Relaxed surfaces of TiGe2 (P6222)

Miller indices refer to the conventional cell with roughly a = 4.9 Å, c = 6.8 Å. A slab's termination, or an adsorbate's site, needn't be the most stable one. Unless it was free, the lattice is the bulk crystal's, which may come from another functional.

A (11-21) slab (30 Ge and 15 Ti atoms), relaxed in r2SCAN:
45
Lattice="8.3778 0 0 4.0468 7.3355 0 0 0 24.7265" pbc="T T F"
Ge 9.276 6.392 7.303
Ge 3.582 1.444 7.487
Ti 2.396 3.902 7.567
Ge 6.192 6.642 7.654
Ge 8.826 2.12 7.764
Ti 7.618 4.451 7.837
Ge 5.035 3.681 8.055
Ge 3.479 6.147 8.145
Ti 6.37 1.264 8.212
Ge 2.389 2.219 9.694
Ge 9.367 4.759 9.724
Ti 7.943 7.161 9.709
Ti 0.563 0.326 9.919
Ge 6.07 5.263 9.981
Ge 7.545 2.798 10.054
Ge 4.979 2.146 10.414
Ti 3.544 4.52 10.406
Ge 10.484 6.993 10.467
Ge 2.384 0.6 11.968
Ti 9.332 3.052 11.996
Ge 7.894 5.505 11.978
Ge 7.52 1.129 12.363
Ti 6.064 3.594 12.363
Ge 4.628 6.026 12.363
Ti 4.96 0.471 12.73
Ge 3.507 2.915 12.748
Ge 10.464 5.37 12.759
Ge 0.953 1.366 14.26
Ge 7.856 3.845 14.313
Ti 6.471 6.248 14.321
Ge 6.046 1.913 14.672
Ge 4.6 4.395 14.745
Ti 11.583 6.832 14.807
Ge 3.449 1.265 15.003
Ti 2.034 3.673 15.018
Ge 9.044 6.148 15.033
Ti 7.956 2.201 16.514
Ge 5.077 7.091 16.582
Ge 6.486 4.537 16.672
Ti 4.564 2.648 16.889
Ge 6.021 0.464 16.963
Ge 3.334 4.954 17.072
Ge 9.146 4.729 17.239
Ti 7.566 6.955 17.16
Ge 2.062 2.133 17.424

A (10-11) slab (18 Ge and 9 Ti atoms), relaxed in r2SCAN:
27
Lattice="4.9182 0 0 2.4591 8.0087 0 0 0 25.5254" pbc="T T F"
Ge 1.193 1.259 7.56
Ge 4.979 7.072 7.904
Ti 3.703 1.733 8.617
Ge 3.555 4.338 8.574
Ti 2.498 6.788 9.105
Ti 1.184 3.622 9.716
Ge 1.292 0.99 9.977
Ge 4.934 5.925 10.247
Ge 3.669 0.244 10.945
Ge 3.702 2.919 10.961
Ge 2.461 5.185 11.487
Ti 3.693 7.46 12.13
Ge 1.245 2.19 12.223
Ti 4.896 4.435 12.763
Ge 6.163 6.681 13.303
Ti 3.693 1.411 13.396
Ge 2.461 3.686 14.039
Ge 1.21 0.619 14.581
Ge 3.702 5.952 14.564
Ge 4.934 2.946 15.279
Ge 6.21 7.881 15.549
Ti 6.102 5.249 15.81
Ti 2.498 2.083 16.42
Ti 3.703 7.137 16.908
Ge 3.555 4.532 16.951
Ge 4.979 1.799 17.622
Ge 6.111 7.612 17.965

A (0001) slab (12 Ge and 6 Ti atoms), relaxed in r2SCAN:
18
Lattice="4.9182 0 0 -2.4591 4.2593 0 0 0 26.0036" pbc="T T F"
Ge 0.068 1.495 7.291
Ge 2.391 2.764 7.291
Ti 2.459 0 7.418
Ge 3.713 0.706 9.584
Ge -1.254 3.553 9.584
Ti 1.23 2.13 9.655
Ti -1.23 2.13 11.849
Ge 1.23 0.697 11.881
Ge 1.229 3.563 11.881
Ge -0.012 1.414 14.122
Ge 2.471 2.845 14.122
Ti 2.459 0 14.155
Ti 1.23 2.13 16.349
Ge 3.704 0.691 16.42
Ge -1.245 3.569 16.42
Ti -1.23 2.13 18.586
Ge 1.261 0.807 18.713
Ge 1.198 3.452 18.713

A (10-10) slab (36 Ge and 18 Ti atoms), relaxed in r2SCAN:
54
Lattice="4.9182 0 0 0 13.5644 0 0 0 27.478" pbc="T T F"
Ti 2.459 1.13 7.707
Ge 1.429 3.449 8
Ge 3.489 12.376 8
Ge 3.386 5.743 8.327
Ge 1.532 10.083 8.327
Ge 0 1.13 8.657
Ge 0 7.913 8.735
Ti 3.748 3.324 9.493
Ti 1.06 5.622 9.47
Ti 3.858 10.203 9.47
Ti 1.17 12.501 9.493
Ge 2.459 7.913 10.153
Ge 2.459 1.13 10.332
Ge 1.215 3.364 10.828
Ge 3.704 12.461 10.828
Ge 3.648 5.6 10.92
Ge 1.27 10.225 10.92
Ti 0 7.913 11.542
Ti 0 1.13 11.596
Ge 3.678 3.36 12.325
Ge 1.229 5.636 12.285
Ge 3.69 10.189 12.285
Ge 1.24 12.465 12.325
Ge 2.459 7.913 13.01
Ge 2.459 1.13 13.098
Ti 3.674 5.642 13.705
Ti 1.244 10.183 13.705
Ti 1.215 3.401 13.773
Ti 3.703 12.425 13.773
Ge 0 7.913 14.38
Ge 0 1.13 14.468
Ge 3.688 3.407 15.193
Ge 1.219 5.683 15.153
Ge 3.699 10.142 15.153
Ge 1.231 12.418 15.193
Ti 2.459 1.13 15.936
Ti 2.459 7.913 15.882
Ge 1.189 3.443 16.558
Ge 3.729 12.383 16.558
Ge 3.674 5.679 16.65
Ge 1.245 10.146 16.65
Ge 0 7.913 17.146
Ge 0 1.13 17.325
Ti 3.519 3.421 18.008
Ti 1.289 5.719 17.985
Ti 3.63 10.106 17.985
Ti 1.399 12.404 18.008
Ge 2.459 1.13 18.743
Ge 2.459 7.913 18.821
Ge 0.927 3.3 19.151
Ge 3.991 12.525 19.151
Ge 3.888 5.594 19.478
Ge 1.03 10.231 19.478
Ti 0 7.913 19.771

A (11-20) slab (60 Ge and 30 Ti atoms), relaxed in r2SCAN:
90
Lattice="6.7822 0 0 0 17.0373 0 0 0 26.9956" pbc="T T F"
Ti 3.399 12.794 7.485
Ge 3.447 10.225 7.573
Ge 3.331 15.356 7.585
Ge 5.704 12.072 8.367
Ge 1.094 13.511 8.383
Ge 5.477 0.96 8.526
Ge 1.29 7.582 8.524
Ge 5.736 9.155 8.619
Ge 1.055 16.418 8.627
Ge 5.503 3.705 8.673
Ge 1.263 4.821 8.67
Ti 0.955 2.137 8.757
Ti 5.816 6.395 8.76
Ti 1.104 10.65 8.755
Ti 5.683 14.929 8.763
Ge 3.384 2.633 9.634
Ge 3.386 5.894 9.617
Ti 3.426 8.584 9.718
Ti 3.36 16.982 9.749
Ge 3.443 11.428 9.824
Ge 3.36 14.153 9.846
Ge 1.178 9.179 11.032
Ti 5.693 10.661 10.998
Ti 1.096 14.906 11.002
Ge 5.61 16.382 11.049
Ge 1.106 0.667 11.091
Ti 5.677 2.154 11.061
Ge 1.111 3.575 11.066
Ge 5.644 4.957 11.077
Ti 1.091 6.369 11.057
Ge 5.671 7.864 11.085
Ge 1.151 12.065 11.064
Ge 5.657 13.493 11.062
Ge 3.367 1.469 12.217
Ti 3.377 4.263 12.187
Ge 3.404 7.067 12.196
Ge 3.413 9.92 12.26
Ti 3.409 12.77 12.286
Ge 3.381 15.627 12.29
Ge 5.625 0.709 13.461
Ti 1.123 2.13 13.498
Ge 5.625 3.55 13.534
Ge 1.125 4.969 13.519
Ti 5.638 6.387 13.496
Ge 1.139 7.803 13.484
Ge 5.676 9.241 13.499
Ti 1.171 10.648 13.498
Ge 5.676 12.055 13.497
Ge 1.139 13.494 13.511
Ti 5.638 14.91 13.499
Ge 1.125 16.327 13.477
Ge 3.381 5.67 14.705
Ti 3.409 8.527 14.71
Ge 3.413 11.377 14.736
Ge 3.367 2.79 14.779
Ge 3.404 14.23 14.799
Ti 3.377 17.033 14.809
Ge 1.111 0.684 15.93
Ti 5.677 2.105 15.935
Ge 1.106 3.592 15.905
Ge 5.61 4.915 15.946
Ge 5.657 7.804 15.934
Ge 1.151 9.231 15.932
Ge 5.671 13.433 15.911
Ti 1.091 14.927 15.939
Ge 5.644 16.34 15.918
Ti 1.096 6.391 15.993
Ti 5.693 10.635 15.997
Ge 1.178 12.118 15.964
Ge 3.36 7.144 17.15
Ti 3.36 4.314 17.247
Ge 3.443 9.869 17.172
Ti 3.426 12.712 17.277
Ge 3.384 1.626 17.362
Ge 3.386 15.403 17.378
Ti 0.955 2.123 18.239
Ti 5.683 6.368 18.233
Ti 1.104 10.647 18.24
Ti 5.816 14.902 18.236
Ge 5.503 0.554 18.322
Ge 1.263 16.475 18.325
Ge 1.055 4.878 18.369
Ge 5.736 12.141 18.376
Ge 5.477 3.299 18.469
Ge 1.29 13.714 18.471
Ge 1.094 7.786 18.612
Ge 5.704 9.224 18.629
Ge 3.331 5.94 19.411
Ge 3.447 11.072 19.423
Ti 3.399 8.503 19.511

A (21-31) slab (42 Ge and 21 Ti atoms), relaxed in r2SCAN with the first 24 atoms held:
63
Lattice="8.3778 0 0 1.1595 10.8269 0 0 0 25.412" pbc="T T F"
Ge 6.068 7.961 10.747
Ti 2.075 9.761 10.748
Ti 2.41 4.958 11.009
Ti 7.514 5.568 11.27
Ge 3.518 7.375 11.265
Ge 3.851 2.572 11.535
Ge 0.582 3.175 11.793
Ge 4.962 4.982 11.797
Ge 5.3 0.178 12.049
Ge 2.021 0.795 12.313
Ti 6.406 2.595 12.314
Ti 7.9 8.618 12.575
Ge 7.849 0.208 12.831
Ti 4.627 9.229 12.836
Ge 0.964 6.232 13.101
Ge 6.073 6.835 13.359
Ge 2.075 8.642 13.363
Ge 2.413 3.839 13.615
Ge 7.511 4.455 13.879
Ti 3.518 6.255 13.88
Ti 3.854 1.452 14.141
Ti 0.58 2.062 14.402
Ge 4.962 3.869 14.398
Ge 6.454 9.892 14.667
Ge 6.581 0.105 7.271
Ge 3.452 0.286 7.816
Ti 7.761 2.285 7.897
Ti 9.291 8.563 8.078
Ge 0.801 0.076 8.174
Ti 6.158 9.102 8.236
Ge 2.239 6.166 8.434
Ge 3.562 8.438 8.537
Ge 7.387 6.801 8.674
Ge 3.792 3.752 8.888
Ge 0.784 4.121 9.039
Ti 4.904 6.1 9.262
Ti 5.356 1.301 9.494
Ti 2.096 1.853 9.629
Ge 6.394 3.726 9.668
Ge 7.908 9.793 10.009
Ge 4.639 10.303 10.248
Ge 7.885 1.301 10.332
Ge 0.965 7.295 10.461
Ge 6.427 1.454 14.906
Ge 3.185 10.527 14.993
Ge 7.903 7.477 15.08
Ti 8.978 9.898 15.366
Ge 4.644 8.087 15.456
Ti 1.003 5.094 15.663
Ti 6.045 5.733 15.994
Ge 2.056 7.572 15.962
Ge 2.453 2.682 16.188
Ge 7.422 3.435 16.402
Ge 3.553 5.143 16.533
Ti 4.964 2.676 16.837
Ge 3.925 0.243 16.892
Ge 0.722 0.801 17.052
Ti 6.626 8.729 17.155
Ge 6.547 0.494 17.416
Ge 8.23 6.617 17.464
Ti 3.175 9.372 17.48
Ge 4.598 7.232 17.878
Ge 9.055 9.127 18.135

A (22-43) slab (60 Ge and 30 Ti atoms), relaxed in r2SCAN:
90
Lattice="8.5186 0 0 4.2593 15.4408 0 0 0 24.4292" pbc="T T F"
Ge 1.677 0.635 7.268
Ge 7.015 0.594 7.349
Ge 3.425 3.149 7.28
Ge 9.207 3.022 7.42
Ge 4.495 12.364 7.433
Ti 4.337 0.708 7.464
Ge 7.867 13.511 7.526
Ti 6.394 3.148 7.562
Ti 10.68 13.566 7.566
Ge 7.926 5.183 8.326
Ge 5.961 7.683 8.311
Ge 4.976 5.126 8.417
Ge 2.68 7.753 8.443
Ge 4.788 9.988 8.433
Ge 7.914 10.257 8.442
Ti 2.158 5.148 8.51
Ti 8.579 7.773 8.496
Ti 10.689 10.386 8.61
Ti 4.227 14.894 9.412
Ge 6.974 14.92 9.428
Ge 7.857 1.99 9.528
Ti 6.417 12.276 9.459
Ge 9.211 12.336 9.472
Ge 4.945 2.044 9.575
Ti 2.151 2.075 9.588
Ge 9.961 14.957 9.569
Ge 3.566 12.366 9.725
Ti 6.43 4.013 10.539
Ti 4.276 6.611 10.453
Ge 7.112 6.605 10.517
Ti 6.386 9.206 10.548
Ge 3.591 4.036 10.595
Ge 9.206 4.054 10.56
Ge 9.933 6.637 10.592
Ge 3.57 9.153 10.603
Ge 9.195 9.202 10.617
Ti 10.651 11.148 11.64
Ge 0.683 0.816 11.666
Ge 3.538 0.837 11.675
Ti 6.38 0.855 11.707
Ge 4.984 11.161 11.696
Ge 7.782 11.151 11.711
Ge 5.714 13.707 11.679
Ti 8.511 13.695 11.687
Ge 11.349 13.742 11.76
Ti 2.121 2.836 12.722
Ge 2.831 5.39 12.669
Ge 5.714 5.425 12.75
Ti 8.511 5.437 12.743
Ge 4.984 7.972 12.733
Ge 7.782 7.981 12.718
Ge 4.942 2.875 12.763
Ge 7.797 2.855 12.755
Ti 10.651 7.984 12.79
Ge 9.195 9.93 13.812
Ge 3.57 9.98 13.827
Ge 9.933 12.495 13.838
Ge 12.109 15.096 13.834
Ti 6.386 9.927 13.881
Ge 7.112 12.527 13.912
Ti 6.43 15.119 13.89
Ge 9.206 15.078 13.869
Ti 4.276 12.522 13.976
Ge 3.566 6.766 14.704
Ti 6.41 1.616 14.842
Ge 0.685 1.647 14.854
Ge 3.598 1.702 14.901
Ge 1.443 4.175 14.86
Ti 4.227 4.238 15.017
Ge 6.974 4.212 15.001
Ge 9.211 6.796 14.957
Ti 6.417 6.856 14.97
Ti 10.689 8.746 15.819
Ti 8.579 11.359 15.933
Ti 10.676 13.984 15.919
Ge 7.914 8.875 15.987
Ge 4.788 9.144 15.996
Ge 11.199 11.38 15.987
Ge 4.976 14.006 16.012
Ge 5.961 11.45 16.118
Ge 7.926 13.949 16.103
Ti 2.134 0.543 16.867
Ti 2.161 5.566 16.863
Ge 7.867 5.621 16.903
Ge 4.947 0.669 17.01
Ti 8.597 2.983 16.965
Ge 4.495 6.768 16.997
Ge 7.684 0.542 17.149
Ge 2.756 3.098 17.08
Ge 5.936 3.057 17.161
